Relaxed structures from a DFT study of an adlayer of atomic P on Al/Ni-terminated NiAl(110)

They can include metastable forms and reference structures, such as a clean host or a free molecule. Learned potentials proposed many of the starting structures, and made any amorphous part.

A slab (Al32Ni32P16), relaxed in rev-vdW-DF2 with the first 32 atoms held:
80
Lattice="9.9787 0 0 -3.3262 9.408 0 0 0 22.5" pbc="T T F"
Ni 0 0 6
Al 2.495 0 6
Ni 4.989 0 6
Al 7.484 0 6
Al -0.832 2.352 6
Ni 1.663 2.352 6
Al 4.158 2.352 6
Ni 6.652 2.352 6
Ni -1.663 4.704 6
Al 0.832 4.704 6
Ni 3.326 4.704 6
Al 5.821 4.704 6
Al -2.495 7.056 6
Ni 0 7.056 6
Al 2.495 7.056 6
Ni 4.989 7.056 6
Al 0.832 1.176 8.037
Ni 3.326 1.176 8.037
Al 5.821 1.176 8.037
Ni 8.316 1.176 8.037
Ni 0 3.528 8.037
Al 2.495 3.528 8.037
Ni 4.989 3.528 8.037
Al 7.484 3.528 8.037
Al -0.832 5.88 8.037
Ni 1.663 5.88 8.037
Al 4.158 5.88 8.037
Ni 6.653 5.88 8.037
Ni -1.663 8.232 8.037
Al 0.832 8.232 8.037
Ni 3.326 8.232 8.037
Al 5.821 8.232 8.037
Al 7.497 0.012 10.028
Al 9.136 2.34 10.028
Al 4.165 2.367 10.028
Al 0.844 4.716 10.029
Al 5.814 4.688 10.029
Al 2.483 7.044 10.028
Al -2.487 7.071 10.029
Al -0.839 9.392 10.029
Ni 0.015 0.021 10.127
Ni 4.998 0.011 10.131
Ni 1.656 2.34 10.132
Ni 6.638 2.331 10.128
Ni -1.655 4.715 10.133
Ni 3.342 4.726 10.127
Ni -0.015 7.034 10.127
Ni 4.982 7.045 10.132
Ni 3.327 1.176 12.019
Ni 0.001 3.527 12.018
Al 2.503 3.539 12.048
Al 7.476 3.518 12.05
Ni 6.652 5.879 12.019
Al 0.824 8.222 12.047
Ni 3.327 8.233 12.018
Al 5.829 8.242 12.048
Al 0.837 1.179 12.19
Al 5.818 1.171 12.19
Ni 8.318 1.178 12.178
Ni 4.988 3.526 12.178
Al -0.834 5.874 12.19
Ni 1.664 5.881 12.179
Al 4.163 5.885 12.189
Ni -1.663 8.23 12.18
P 2.407 7.289 13.849
P 4.251 9.18 13.849
P 3.908 2.358 13.854
P 9.062 2.583 13.852
P 0.924 4.471 13.852
P 6.07 4.693 13.853
P 7.234 7.06 13.852
P -0.58 9.398 13.853
P 5.788 1.125 14.707
P 0.866 1.228 14.71
P -0.869 5.829 14.708
P 4.184 5.938 14.705
P 2.133 3.015 15.122
P 7.849 4.037 15.119
P 5.458 7.72 15.118
P 1.198 8.743 15.12

A slab (Al32Ni32P16), relaxed in rev-vdW-DF2 with the first 32 atoms held:
80
Lattice="9.9787 0 0 -3.3262 9.408 0 0 0 22.5" pbc="T T F"
Ni 0 0 6
Al 2.495 0 6
Ni 4.989 0 6
Al 7.484 0 6
Al -0.832 2.352 6
Ni 1.663 2.352 6
Al 4.158 2.352 6
Ni 6.652 2.352 6
Ni -1.663 4.704 6
Al 0.832 4.704 6
Ni 3.326 4.704 6
Al 5.821 4.704 6
Al -2.495 7.056 6
Ni 0 7.056 6
Al 2.495 7.056 6
Ni 4.989 7.056 6
Al 0.832 1.176 8.037
Ni 3.326 1.176 8.037
Al 5.821 1.176 8.037
Ni 8.316 1.176 8.037
Ni 0 3.528 8.037
Al 2.495 3.528 8.037
Ni 4.989 3.528 8.037
Al 7.484 3.528 8.037
Al -0.832 5.88 8.037
Ni 1.663 5.88 8.037
Al 4.158 5.88 8.037
Ni 6.653 5.88 8.037
Ni -1.663 8.232 8.037
Al 0.832 8.232 8.037
Ni 3.326 8.232 8.037
Al 5.821 8.232 8.037
Al 7.496 0.012 10.03
Al 9.135 2.34 10.029
Al 4.165 2.367 10.027
Al 0.844 4.716 10.029
Al 5.813 4.689 10.027
Al 2.483 7.044 10.03
Al -2.487 7.072 10.027
Al -0.839 9.392 10.027
Ni 0.016 0.023 10.127
Ni 4.998 0.011 10.131
Ni 1.655 2.341 10.133
Ni 6.638 2.331 10.128
Ni -1.655 4.715 10.133
Ni 3.341 4.725 10.128
Ni -0.015 7.033 10.126
Ni 4.981 7.045 10.131
Ni 3.329 1.176 12.016
Ni 0 3.528 12.018
Ni 6.651 5.88 12.016
Al 0.825 8.22 12.046
Ni 3.326 8.232 12.022
Al 5.828 8.244 12.045
Al 2.502 3.539 12.051
Al 7.478 3.517 12.051
Al 0.835 1.182 12.19
Al 5.819 1.17 12.19
Ni 8.318 1.178 12.181
Ni 4.989 3.528 12.176
Al -0.834 5.874 12.19
Ni 1.662 5.878 12.181
Al 4.16 5.886 12.19
Ni -1.663 8.232 12.177
P 3.913 2.359 13.848
P 6.066 4.696 13.848
P 7.235 7.063 13.846
P -0.582 9.401 13.846
P 9.059 2.59 13.858
P 0.92 4.466 13.858
P 2.4 7.287 13.855
P 4.253 9.177 13.854
P 5.785 1.129 14.707
P 0.882 1.216 14.707
P -0.881 5.84 14.707
P 4.194 5.928 14.708
P 2.138 3.01 15.12
P 7.841 4.046 15.12
P 5.463 7.714 15.119
P 1.191 8.75 15.12

A slab (Al32Ni32P16), relaxed in rev-vdW-DF2 with the first 32 atoms held:
80
Lattice="9.9787 0 0 -3.3262 9.408 0 0 0 22.5" pbc="T T F"
Ni 0 0 6
Al 2.495 0 6
Ni 4.989 0 6
Al 7.484 0 6
Al -0.832 2.352 6
Ni 1.663 2.352 6
Al 4.158 2.352 6
Ni 6.652 2.352 6
Ni -1.663 4.704 6
Al 0.832 4.704 6
Ni 3.326 4.704 6
Al 5.821 4.704 6
Al -2.495 7.056 6
Ni 0 7.056 6
Al 2.495 7.056 6
Ni 4.989 7.056 6
Al 0.832 1.176 8.037
Ni 3.326 1.176 8.037
Al 5.821 1.176 8.037
Ni 8.316 1.176 8.037
Ni 0 3.528 8.037
Al 2.495 3.528 8.037
Ni 4.989 3.528 8.037
Al 7.484 3.528 8.037
Al -0.832 5.88 8.037
Ni 1.663 5.88 8.037
Al 4.158 5.88 8.037
Ni 6.653 5.88 8.037
Ni -1.663 8.232 8.037
Al 0.832 8.232 8.037
Ni 3.326 8.232 8.037
Al 5.821 8.232 8.037
Al 4.156 2.353 10.027
Al 9.146 2.353 10.026
Al 0.836 4.7 10.03
Al 5.825 4.701 10.03
Al 2.493 7.057 10.027
Al 7.482 7.057 10.026
Al -0.827 9.404 10.03
Al 4.162 9.405 10.03
Ni 0.014 0.017 10.109
Ni 5.004 0.018 10.109
Ni 1.652 2.331 10.146
Ni 6.641 2.333 10.147
Ni -1.649 4.721 10.109
Ni 3.341 4.721 10.109
Ni -0.012 7.035 10.146
Ni 4.977 7.036 10.146
Al 2.508 3.546 12.043
Al 7.498 3.547 12.045
Al 0.845 8.25 12.043
Al 5.833 8.251 12.044
Ni 3.286 1.208 12.096
Ni 8.276 1.21 12.095
Ni 0.04 3.48 12.094
Ni 5.03 3.483 12.095
Ni 1.623 5.912 12.096
Ni 6.612 5.914 12.095
Ni -1.625 8.183 12.094
Ni 3.364 8.187 12.095
Al 0.82 1.143 12.192
Al 5.809 1.145 12.192
Al -0.843 5.846 12.192
Al 4.145 5.849 12.192
P 4.019 2.485 13.85
P 1.017 4.605 13.842
P 6.002 4.612 13.84
P -0.649 9.31 13.841
P 4.339 9.315 13.841
P 9.009 2.484 13.851
P 2.353 7.191 13.853
P 7.343 7.187 13.852
P 0.767 1.068 14.725
P 5.748 1.075 14.728
P -0.901 5.774 14.723
P 4.09 5.776 14.726
P 2.824 3.979 15.135
P 7.807 3.979 15.13
P 1.155 8.686 15.137
P 6.144 8.684 15.133

A slab (Al32Ni32P16), relaxed in rev-vdW-DF2 with the first 32 atoms held:
80
Lattice="9.9787 0 0 -3.3262 9.408 0 0 0 22.5" pbc="T T F"
Ni 0 0 6
Al 2.495 0 6
Ni 4.989 0 6
Al 7.484 0 6
Al -0.832 2.352 6
Ni 1.663 2.352 6
Al 4.158 2.352 6
Ni 6.652 2.352 6
Ni -1.663 4.704 6
Al 0.832 4.704 6
Ni 3.326 4.704 6
Al 5.821 4.704 6
Al -2.495 7.056 6
Ni 0 7.056 6
Al 2.495 7.056 6
Ni 4.989 7.056 6
Al 0.832 1.176 8.037
Ni 3.326 1.176 8.037
Al 5.821 1.176 8.037
Ni 8.316 1.176 8.037
Ni 0 3.528 8.037
Al 2.495 3.528 8.037
Ni 4.989 3.528 8.037
Al 7.484 3.528 8.037
Al -0.832 5.88 8.037
Ni 1.663 5.88 8.037
Al 4.158 5.88 8.037
Ni 6.653 5.88 8.037
Ni -1.663 8.232 8.037
Al 0.832 8.232 8.037
Ni 3.326 8.232 8.037
Al 5.821 8.232 8.037
Al -0.819 2.342 10.04
Al 4.171 2.342 10.041
Al 0.838 4.699 10.018
Al 5.827 4.7 10.019
Al -2.482 7.046 10.039
Al 2.507 7.046 10.04
Al -0.826 9.403 10.018
Al 4.163 9.404 10.019
Ni 1.687 2.364 10.109
Ni 6.676 2.365 10.107
Ni 3.324 4.676 10.146
Ni 8.314 4.677 10.146
Ni 0.022 7.067 10.109
Ni 5.012 7.069 10.108
Ni 1.66 9.379 10.145
Ni 6.649 9.38 10.146
Al 0.846 1.193 12.041
Al 5.835 1.194 12.037
Al -0.816 5.897 12.044
Al 4.172 5.898 12.04
Ni 3.354 1.071 12.093
Ni 8.343 1.078 12.094
Ni 0.009 3.591 12.101
Ni 4.999 3.594 12.104
Ni 1.691 5.777 12.091
Ni 6.682 5.784 12.093
Ni -1.659 8.292 12.1
Ni 3.332 8.296 12.102
Al 2.525 3.466 12.192
Al 7.513 3.47 12.193
Al 0.859 8.17 12.192
Al 5.846 8.174 12.193
P -0.616 2.237 13.817
P 4.375 2.231 13.813
P -2.285 6.941 13.819
P 2.707 6.935 13.815
P 2.382 0.107 13.874
P 7.37 0.116 13.875
P 0.726 4.813 13.877
P 5.714 4.821 13.877
P 2.453 3.399 14.725
P 7.434 3.411 14.727
P 0.779 8.108 14.724
P 5.762 8.118 14.727
P 1.178 1.608 15.135
P 6.167 1.616 15.14
P -0.488 6.311 15.132
P 4.501 6.317 15.136
